Relaxed structures: Pmmn Ag3Sn(100) on Fm-3m Na2S(111)

4 cells of Ag3Sn(100) on 7 of Na2S(111), with [012] along [2-31]; the film is strained by +1.6% and +0.6% in the plane and −0.9% along its normal. The learned potential PET-MAD placed the film on the substrate, for up to three pairs of terminations. DFT then relaxed up to 6 Å on each side of the interface, with the rest of the substrate held and the rest of the film rigid, and the same atoms of each slab alone.

The interface (60 Ag, 70 Na, 35 S and 20 Sn atoms), relaxed in r2SCAN+rVV10:
185
Lattice="-2.2896 11.8969 0 -9.1583 -7.9313 0 0 0 43.2" pbc="T T F"
Na -9.153 -2.644 7.063
Na -4.574 -2.644 7.063
Na -6.864 1.322 7.063
Na -2.284 1.322 7.063
Na -9.153 5.288 7.063
Na -4.574 5.288 7.063
Na -2.284 9.253 7.063
S -9.151 -5.286 7.916
S -6.861 -1.32 7.916
S -2.282 -1.32 7.916
S -9.151 2.645 7.916
S -4.571 2.645 7.916
S -6.861 6.611 7.916
S -2.282 6.611 7.916
Na -6.858 -3.96 8.893
Na -9.147 0.006 8.893
Na -4.568 0.006 8.893
Na -11.437 3.972 8.893
Na -6.858 3.972 8.893
Na -2.278 3.972 8.893
Na -4.568 7.937 8.893
Na -9.164 -5.291 10.745
Na -6.875 -1.325 10.745
Na -2.296 -1.325 10.745
Na -9.164 2.64 10.745
Na -4.585 2.64 10.745
Na -6.875 6.606 10.745
Na -2.296 6.606 10.745
S -6.869 -3.966 11.677
S -9.158 0 11.677
S -4.579 0 11.677
S 0 0 11.677
S -6.869 3.966 11.677
S -2.29 3.966 11.677
S -4.579 7.931 11.677
Na -9.158 -2.644 12.611
Na -4.579 -2.644 12.611
Na -6.869 1.322 12.611
Na -2.29 1.322 12.611
Na -9.158 5.287 12.611
Na -4.579 5.287 12.611
Na -2.29 9.253 12.611
Na -6.869 -3.966 14.481
Na -9.158 0 14.481
Na -4.579 0 14.481
Na 0 0 14.481
Na -6.869 3.966 14.481
Na -2.29 3.966 14.481
Na -4.579 7.931 14.481
S -9.158 -2.644 15.416
S -4.579 -2.644 15.416
S -6.869 1.322 15.416
S -2.29 1.322 15.416
S -9.158 5.287 15.416
S -4.579 5.287 15.416
S -2.29 9.253 15.416
Na -9.158 -5.288 16.35
Na -6.869 -1.322 16.35
Na -2.29 -1.322 16.35
Na -9.158 2.644 16.35
Na -4.579 2.644 16.35
Na -6.869 6.609 16.35
Na -2.29 6.609 16.35
Na -9.158 -2.644 18.22
Na -4.579 -2.644 18.22
Na -6.869 1.322 18.22
Na -2.29 1.322 18.22
Na -9.158 5.287 18.22
Na -4.579 5.287 18.22
Na -2.29 9.253 18.22
S -9.156 -5.293 19.108
S -2.299 -1.322 19.133
S -4.587 2.647 19.139
S -6.864 6.607 19.133
S -6.878 -1.307 19.169
S -9.153 2.623 19.177
S -2.272 6.624 19.163
Na -6.866 -3.966 20.049
Na -2.285 3.965 20.043
Na -2.296 11.884 20.05
Na -9.152 -0.006 20.082
Na -4.577 0.011 20.087
Na -6.872 3.977 20.093
Na -4.582 7.934 20.076
Na -9.155 -5.317 21.877
Na -2.31 -1.312 21.934
Na -4.572 2.666 21.936
Na -6.87 6.623 21.949
Na -6.828 -1.339 21.989
Na -9.154 2.687 21.998
Na -2.317 6.594 21.975
S -6.868 -3.965 22.802
S -0.009 0.004 22.815
S -2.291 3.957 22.8
S -4.566 0.013 22.904
S -6.884 3.998 22.907
S -4.579 7.936 22.861
S -9.14 -0.026 23.061
Na -9.177 -2.853 23.738
Na -4.573 -2.639 23.785
Na -6.734 1.413 23.802
Na -2.28 1.355 23.758
Na -9.186 5.328 23.775
Na -4.562 5.3 23.76
Na -2.395 9.331 23.78
Sn -9.06 -0.259 25.766
Sn -5.579 -4.338 26.435
Sn -0.94 -0.372 26.393
Ag -3.958 0.572 26.426
Ag -7.239 4.559 26.36
Ag -6.3 -1.342 26.493
Ag -9.578 2.575 26.505
Ag -1.547 2.621 26.549
Sn -4.388 3.526 26.478
Ag -2.023 5.56 26.462
Ag -5.012 6.589 26.549
Ag -7.8 -6.382 26.62
Ag -8.426 -3.303 26.6
Ag -3.143 -2.403 26.555
Ag -2.63 8.501 26.614
Ag -6.778 1.522 26.681
Sn -4.448 -1.058 28.817
Ag -5.576 4.879 28.844
Sn -8.994 -5.024 28.905
Ag -6.697 -3.045 28.882
Ag -9.567 -2.033 28.895
Ag -7.31 -0.139 28.922
Ag -10.104 0.925 28.904
Ag -2.16 0.909 28.85
Ag -4.942 1.922 28.879
Sn -7.874 2.942 28.886
Ag -10.747 3.843 28.874
Ag -2.702 3.882 28.866
Ag -8.338 5.888 28.857
Sn -3.249 6.853 28.877
Ag -6.13 7.841 28.887
Ag -3.804 9.86 28.893
Ag -7.824 -6.373 31.241
Sn -5.56 -4.37 31.241
Ag -8.444 -3.357 31.241
Ag -3.245 -2.407 31.241
Ag -6.146 -1.376 31.241
Sn -8.994 -0.404 31.241
Sn -0.981 -0.404 31.241
Ag -3.864 0.608 31.241
Ag -6.679 1.558 31.241
Ag -9.581 2.589 31.241
Ag -1.567 2.589 31.241
Sn -4.415 3.562 31.241
Ag -7.299 4.574 31.241
Ag -2.1 5.524 31.241
Ag -5.002 6.555 31.241
Ag -2.72 8.54 31.241
Sn -9.013 -5.003 33.605
Ag -6.696 -3.054 33.606
Ag -9.535 -2.009 33.618
Sn -4.434 -1.037 33.605
Ag -7.321 -0.088 33.615
Ag -10.13 0.911 33.606
Ag -2.117 0.911 33.606
Ag -4.956 1.957 33.618
Sn -7.868 2.928 33.605
Ag -10.755 3.878 33.615
Ag -2.742 3.878 33.615
Ag -5.551 4.877 33.606
Ag -8.39 5.922 33.618
Sn -3.289 6.894 33.605
Ag -6.176 7.843 33.615
Ag -3.811 9.888 33.618
Ag -7.812 -6.389 35.934
Ag -8.403 -3.352 35.925
Ag -3.233 -2.423 35.934
Ag -6.157 -1.407 35.922
Ag -3.823 0.614 35.925
Ag -6.667 1.543 35.934
Ag -9.592 2.558 35.922
Ag -1.578 2.558 35.922
Ag -7.258 4.58 35.925
Ag -2.088 5.508 35.934
Ag -5.013 6.524 35.922
Ag -2.679 8.545 35.925
Sn -5.537 -4.389 36.188
Sn -8.972 -0.424 36.188
Sn -0.958 -0.424 36.188
Sn -4.393 3.542 36.188

The strained slab of Pmmn Ag3Sn(100) alone (60 Ag and 20 Sn atoms), relaxed in r2SCAN+rVV10:
80
Lattice="-2.2896 11.8969 0 -9.1583 -7.9313 0 0 0 23.04" pbc="T T F"
Sn -5.558 -4.356 6.676
Sn -8.993 -0.391 6.676
Sn -0.979 -0.391 6.676
Sn -4.414 3.575 6.676
Ag -7.799 -6.394 6.812
Ag -8.419 -3.353 6.823
Ag -3.22 -2.429 6.812
Ag -6.151 -1.391 6.817
Ag -3.84 0.613 6.823
Ag -6.655 1.537 6.812
Ag -9.585 2.574 6.817
Ag -1.572 2.574 6.817
Ag -7.274 4.579 6.823
Ag -2.076 5.503 6.812
Ag -5.006 6.54 6.817
Ag -2.695 8.544 6.823
Sn -8.998 -5.033 9.156
Ag -6.693 -3.059 9.164
Ag -9.527 -2.04 9.153
Sn -4.419 -1.068 9.156
Ag -7.291 -0.112 9.154
Ag -10.127 0.906 9.164
Ag -2.114 0.906 9.164
Ag -4.948 1.926 9.153
Sn -7.853 2.898 9.156
Ag -10.725 3.854 9.154
Ag -2.712 3.854 9.154
Ag -5.548 4.872 9.164
Ag -8.383 5.892 9.153
Sn -3.274 6.864 9.156
Ag -6.146 7.819 9.154
Ag -3.803 9.857 9.153
Ag -7.818 -6.375 11.521
Sn -5.554 -4.372 11.522
Ag -8.437 -3.36 11.521
Ag -3.239 -2.41 11.521
Ag -6.14 -1.379 11.522
Sn -8.988 -0.406 11.522
Sn -0.975 -0.406 11.522
Ag -3.858 0.606 11.521
Ag -6.673 1.556 11.521
Ag -9.575 2.587 11.522
Ag -1.561 2.587 11.522
Sn -4.409 3.559 11.522
Ag -7.293 4.572 11.521
Ag -2.094 5.521 11.521
Ag -4.996 6.553 11.522
Ag -2.713 8.537 11.521
Sn -9.007 -5.005 13.886
Ag -6.69 -3.057 13.886
Ag -9.529 -2.011 13.899
Sn -4.428 -1.04 13.886
Ag -7.314 -0.09 13.896
Ag -10.124 0.909 13.886
Ag -2.111 0.909 13.886
Ag -4.95 1.954 13.899
Sn -7.862 2.926 13.886
Ag -10.749 3.875 13.896
Ag -2.735 3.875 13.896
Ag -5.545 4.875 13.886
Ag -8.384 5.92 13.899
Sn -3.283 6.892 13.886
Ag -6.17 7.841 13.896
Ag -3.805 9.886 13.899
Ag -7.806 -6.391 16.215
Ag -8.396 -3.354 16.205
Ag -3.227 -2.425 16.215
Ag -6.151 -1.41 16.202
Ag -3.817 0.611 16.205
Ag -6.661 1.54 16.215
Ag -9.586 2.556 16.202
Ag -1.572 2.556 16.202
Ag -7.252 4.577 16.205
Ag -2.082 5.506 16.215
Ag -5.007 6.521 16.202
Ag -2.673 8.543 16.205
Sn -5.531 -4.392 16.468
Sn -8.966 -0.426 16.468
Sn -0.952 -0.426 16.468
Sn -4.386 3.54 16.468
